Relaxed structures from a DFT study of gaseous Si(OH)2(OMe); name: dihydroxo(methoxo)silicon

They can include metastable forms and fragments. An ion may have rearranged or come apart. Learned potentials proposed many of the starting structures.

The neutral form of Si(OH)2(OMe) (1 C, 5 H, 3 O and 1 Si atoms, doublet), relaxed in ωB97X-D3(BJ):
10
pbc="F F F"
Si -0.974 0.28 -0.226
O -2.102 0.833 0.84
H -2.645 0.177 1.283
O -0.191 1.579 -0.871
H -0.722 2.223 -1.344
C 1.378 -1.033 0.033
O 0.138 -0.608 0.582
H 1.224 -1.76 -0.771
H 1.95 -1.508 0.832
H 1.944 -0.182 -0.357

The cation of Si(OH)2(OMe) (1 C, 5 H, 3 O and 1 Si atoms, charge +1, singlet), relaxed in ωB97X-D3(BJ):
10
pbc="F F F"
Si -0.728 0.636 -0.106
O -2.194 1.018 0.307
H -2.766 0.527 0.91
O 0.039 1.572 -1.108
H -0.302 2.38 -1.512
C 1.276 -1.261 0.286
O -0.034 -0.634 0.454
H 1.096 -2.26 -0.103
H 1.73 -1.305 1.273
H 1.883 -0.674 -0.401

The anion of Si(OH)2(OMe) (1 C, 5 H, 3 O and 1 Si atoms, charge -1, singlet), relaxed in ωB97X-D3(BJ):
10
pbc="F F F"
Si -0.435 -0.188 1.185
O -1.624 0.615 0.184
H -2.053 1.284 0.721
O -1.077 -1.775 1.314
H -1.171 -2.156 0.433
C 1.287 0.478 -0.786
O 0.658 -0.573 -0.118
H 2.08 0.077 -1.433
H 0.583 1.044 -1.413
H 1.752 1.194 -0.087
